Relaxed structures from a DFT study of the Al vacancy on Al/Hf-terminated CrB-type HfAl(001)

They can include metastable forms and reference structures, such as a clean host or a free molecule. Learned potentials proposed many of the starting structures, and made any amorphous part.

A slab (Al34Hf35), relaxed in r2SCAN with the first 28 atoms held:
69
Lattice="11.3745 -5.41 0 0 10.8201 0 0 0 24" pbc="T T F"
Hf 6.5 -1.761 6.5
Hf 9.749 -1.761 6.5
Al 1.625 0.76 6.5
Al 4.875 0.76 6.5
Al 8.125 0.76 6.5
Hf 1.625 3.649 6.5
Hf 4.875 3.649 6.5
Hf 8.125 3.649 6.5
Al 0 6.17 6.5
Al 3.25 6.17 6.5
Al 6.5 6.17 6.5
Al 9.75 6.17 6.5
Hf 0 9.059 6.5
Hf 3.25 9.059 6.5
Hf 8.125 -3.649 8.636
Al 1.625 -0.76 8.636
Al 4.875 -0.76 8.636
Al 8.125 -0.76 8.636
Hf 0 1.761 8.636
Hf 3.25 1.761 8.636
Hf 6.5 1.761 8.636
Hf 9.749 1.761 8.636
Al 0 4.65 8.636
Al 3.25 4.65 8.636
Al 6.5 4.65 8.636
Al 9.75 4.65 8.636
Hf 1.625 7.171 8.636
Hf 4.875 7.171 8.636
Hf 1.625 3.598 10.732
Hf 6.499 -1.793 10.752
Hf 9.758 -1.796 10.769
Al 1.625 0.735 10.789
Al 4.855 0.746 10.766
Al 8.151 0.751 10.766
Hf 4.867 3.615 10.769
Hf 8.125 3.617 10.752
Al 0.006 6.16 10.78
Al 3.244 6.16 10.78
Al 6.474 6.161 10.766
Al 9.769 6.156 10.766
Hf 0.022 9.03 10.769
Hf 3.227 9.03 10.769
Hf 8.114 -3.655 12.906
Al 4.882 -0.769 12.859
Al 8.108 -0.762 12.856
Hf 6.51 1.755 12.906
Al 0.06 4.625 12.874
Al 3.19 4.625 12.874
Al 6.517 4.648 12.856
Al 9.742 4.64 12.859
Hf 11.36 -3.69 12.973
Al 1.625 -0.707 12.967
Hf 3.264 1.721 12.973
Hf 9.762 1.697 13.002
Hf 4.863 7.106 13.002
Hf 1.625 7.196 12.973
Hf 6.494 -1.862 14.844
Hf 9.752 -1.833 14.835
Hf 8.13 3.547 14.844
Hf 4.872 3.578 14.835
Hf 1.625 3.457 14.901
Hf 11.299 3.55 14.852
Hf 3.325 8.961 14.852
Al 4.993 0.629 15.144
Al 8.041 0.571 15.141
Al 6.584 5.981 15.141
Al 9.631 6.039 15.144
Al 0.103 5.964 15.16
Al 3.146 5.965 15.161
